Relaxed structures from a DFT study of the aqueous equilibrium [TiCl(H2O)5]²⁺ + Cl⁻ ⇌ [TiCl2(H2O)4]⁺ + H2O

They can include metastable forms and fragments. Learned potentials proposed many of the starting structures.

A dissolved species (2 Cl, 8 H, 4 O and 1 Ti atoms, charge +1, doublet), relaxed in B3LYP-D4 in a continuum of water:
15
pbc="F F F"
Ti -0.019 -0.675 0.219
Cl -0.764 -2.267 -1.379
Cl 0.225 -2.056 2.056
O 1.969 -0.9 -0.412
O -1.999 -0.157 0.695
O 0.602 1.065 1.243
O -0.192 0.759 -1.402
H -0.778 0.555 -2.15
H -0.022 1.767 1.492
H 2.638 -0.219 -0.233
H -2.756 -0.422 0.148
H 1.451 1.495 1.045
H -0.349 1.691 -1.174
H -2.222 0.697 1.101
H 2.216 -1.333 -1.247

A dissolved species (2 Cl, 10 H, 5 O and 1 Ti atoms, charge +1, doublet), relaxed in B3LYP-D4 in a continuum of water:
18
pbc="F F F"
Ti -0.027 0.012 -0.101
Cl 0.874 -2.194 -0.331
Cl -1.026 2.092 0.535
O -0.181 -0.477 2.048
O -1.067 -0.081 -2.028
O 1.916 0.637 0.771
O -2.032 -0.886 0.182
O 1.196 0.901 -1.63
H -0.135 0.295 2.637
H 0.497 -1.094 2.373
H -1.896 -0.58 -1.934
H -0.61 -0.448 -2.804
H 1.879 1.313 1.468
H 2.459 -0.083 1.132
H -2.033 -1.814 0.474
H -2.606 -0.415 0.809
H 1.976 1.359 -1.276
H 0.817 1.463 -2.326

A dissolved species (2 Cl, 6 H, 3 O and 1 Ti atoms, charge +1, doublet), relaxed in B3LYP-D4 in a continuum of water:
12
pbc="F F F"
Ti -0.033 -0.242 0.444
Cl -0.817 0.866 2.33
Cl 0.53 -2.393 0.836
O 1.822 0.629 0.771
O 0.219 0.431 -1.47
O -2.006 -0.529 -0.132
H 1.018 0.861 -1.82
H -2.278 -0.83 -1.016
H 2.549 0.617 0.126
H -0.446 0.399 -2.179
H -2.758 -0.656 0.47
H 2.199 0.848 1.639

A dissolved species (2 Cl, 8 H, 4 O and 1 Ti atoms, charge +1, doublet), relaxed in B3LYP-D4 in a continuum of water:
15
pbc="F F F"
Ti 0.643 0.132 0.276
Cl 0.751 1.615 2.128
Cl 2.871 -0.474 0.15
O -1.474 0.612 0.256
O 0.849 1.723 -1.079
O 0.049 -1.053 -1.37
O 0.129 -1.482 1.514
H -1.892 0.947 1.066
H -2.092 -0.031 -0.13
H 0.706 1.604 -2.033
H 0.604 2.638 -0.865
H -0.471 -1.866 -1.256
H -0.231 -0.654 -2.211
H -0.255 -1.383 2.4
H -0.187 -2.328 1.155

A dissolved species (2 Cl, 8 H, 4 O and 1 Ti atoms, charge +1, doublet), relaxed in B3LYP-D4 in a continuum of water:
15
pbc="F F F"
Ti 0.407 -0.474 0.335
Cl 2.014 -1.618 -0.992
Cl 0.956 -1.33 2.412
O -0.231 0.416 -1.54
O 1.673 1.191 0.53
O -1.163 0.738 1.057
O -1.037 -1.943 -0.06
H 0.396 0.439 -2.283
H -0.658 1.289 -1.511
H 2.428 1.353 -0.06
H 1.334 2.06 0.804
H -2.093 0.554 0.844
H -1.077 1.701 1.15
H -0.967 -2.58 -0.79
H -1.983 -1.795 0.103

A dissolved species (2 Cl, 10 H, 5 O and 1 Ti atoms, charge +1, doublet), relaxed in B3LYP-D4 in a continuum of water:
18
pbc="F F F"
Ti 0.028 -0.056 0.052
Cl -0.354 -2.324 -0.64
Cl 0.385 2.235 0.693
O -2.096 0.159 0.574
O -0.251 -0.641 2.144
O 1.952 -0.599 0.947
O 1.582 0.069 -1.493
O -0.97 0.639 -1.74
H -2.475 1.052 0.628
H -2.749 -0.387 0.105
H 0.154 -1.467 2.455
H -1.198 -0.699 2.355
H 2.681 -0.431 0.326
H 2.207 -0.19 1.791
H 1.852 0.94 -1.827
H 1.499 -0.51 -2.269
H -1.796 1.143 -1.66
H -0.452 1.067 -2.441

A dissolved species (2 Cl, 8 H, 4 O and 1 Ti atoms, charge +1, doublet), relaxed in B3LYP-D4 in a continuum of water:
15
pbc="F F F"
Ti 0.051 -0.455 -0.499
Cl -0.893 -0.859 -2.57
Cl 1.391 -2.383 -0.234
O 0.633 0.361 1.397
O -1.057 1.437 -0.496
O -1.474 -1.339 0.62
O 1.71 0.601 -1.195
H -2.13 -0.822 1.115
H -1.946 1.463 -0.888
H 0.328 -0.078 2.208
H 2.611 0.244 -1.253
H -1.132 1.877 0.367
H -1.433 -2.224 1.018
H 1.779 1.569 -1.134
H 1.562 0.609 1.541

A dissolved species (2 Cl, 8 H, 4 O and 1 Ti atoms, charge +1, doublet), relaxed in B3LYP-D4 in a continuum of water:
15
pbc="F F F"
Ti 0.64 0.13 0.27
Cl 0.72 1.62 2.118
Cl 2.871 -0.467 0.162
O -1.483 0.585 0.236
O 0.842 1.729 -1.072
O 0.07 -1.062 -1.377
O 0.125 -1.482 1.515
H -1.918 0.877 1.055
H -2.082 -0.058 -0.18
H 0.59 1.657 -2.008
H 0.731 2.659 -0.814
H -0.458 -1.871 -1.275
H -0.167 -0.675 -2.237
H -0.162 -1.368 2.436
H -0.319 -2.275 1.171

A dissolved species with 12 outer waters (2 Cl, 32 H, 16 O and 1 Ti atoms, charge +1, doublet), relaxed in B3LYP-D4 in a continuum of water:
51
pbc="F F F"
Ti 1.198 0.701 0.995
Cl 1.687 2.073 2.912
Cl 3.414 0.407 0.268
O -0.894 0.861 1.622
O 0.849 2.384 -0.165
O 0.334 -0.416 -0.558
O 1.165 -1.076 2.104
H -1.052 0.935 2.606
H -1.449 0.122 1.321
H 0.304 2.253 -0.981
H 0.591 3.249 0.264
H -0.186 -1.211 -0.233
H -0.18 0.099 -1.231
H 0.957 -1.059 3.083
H 0.587 -1.773 1.702
O 0.084 4.547 1.182
H 0.493 4.285 2.025
H -0.849 4.228 1.25
O 0.362 -4.424 -1.11
H -0.275 -4.851 -1.701
H 0.809 -3.738 -1.663
O 0.127 -1.606 -4.687
H 0.407 -0.661 -4.678
H -0.833 -1.586 -4.559
O 1.155 0.938 -4.315
H 1.399 1.583 -4.996
H 2 0.661 -3.871
O 3.291 -0.128 -3.015
H 2.838 -0.99 -2.874
H 3.379 0.227 -2.111
O -3.185 -2.376 1.469
H -3.217 -1.958 2.344
H -3.707 -1.788 0.9
O 1.549 -2.276 -2.424
H 1.213 -1.639 -1.762
H 0.992 -2.109 -3.224
O -1.264 1.102 4.261
H -0.861 1.933 4.562
H -2.177 1.12 4.589
O -0.58 -2.546 0.635
H -1.529 -2.572 0.903
H -0.379 -3.328 0.066
O -0.543 1.437 -2.278
H -1.435 1.676 -2.57
H 0.013 1.338 -3.093
O 0.527 -0.983 4.685
H -0.173 -0.292 4.665
H 0.081 -1.791 4.981
O -2.359 3.28 1.187
H -2.755 3.335 0.304
H -1.921 2.404 1.213

A dissolved species with 12 outer waters (2 Cl, 32 H, 16 O and 1 Ti atoms, charge +1, doublet), relaxed in B3LYP-D4 in a continuum of water:
51
pbc="F F F"
Ti 2.059 -0.15 0.362
Cl 2.433 0.601 2.645
Cl 4.19 -1.076 0.049
O 0.105 0.643 0.644
O 2.544 1.713 -0.456
O 1.374 -0.69 -1.53
O 1.206 -1.988 0.977
H 0.018 1.503 1.14
H -0.516 0.738 -0.136
H 2.251 1.839 -1.39
H 2.369 2.571 0.032
H 0.584 -1.286 -1.571
H 1.339 0.013 -2.228
H 0.89 -2.042 1.923
H 0.44 -2.232 0.384
O 2.008 3.946 0.869
H 1.898 4.718 0.293
H 1.105 3.743 1.213
O 2.317 -4.497 0.209
H 2.455 -5.053 0.991
H 2.065 -3.618 0.565
O -0.554 -2.445 -0.973
H -0.498 -3.412 -1.164
H -1.491 -2.203 -0.793
O -1.822 -0.707 2.205
H -1.134 -0.217 1.699
H -2.311 -0.025 2.691
O -1.027 1.96 -3.603
H -1.326 2.881 -3.647
H -1.396 1.606 -2.756
O -0.399 3.01 1.785
H -0.587 3.04 2.736
H -1.255 3.19 1.327
O -1.806 1.016 -1.164
H -2.227 1.768 -0.689
H -2.361 0.226 -0.97
O -2.952 -1.326 -0.249
H -3.852 -1.685 -0.279
H -2.739 -1.179 0.703
O 0.091 -5.071 -1.331
H -0.466 -5.725 -0.883
H 0.888 -4.972 -0.753
O 0.373 -1.843 3.515
H -0.499 -1.467 3.258
H 0.935 -1.061 3.672
O -2.696 3.227 0.283
H -3.536 3.133 0.761
H -2.796 4.039 -0.241
O 1.559 1.525 -3.015
H 0.64 1.783 -3.297
H 2.107 1.539 -3.814
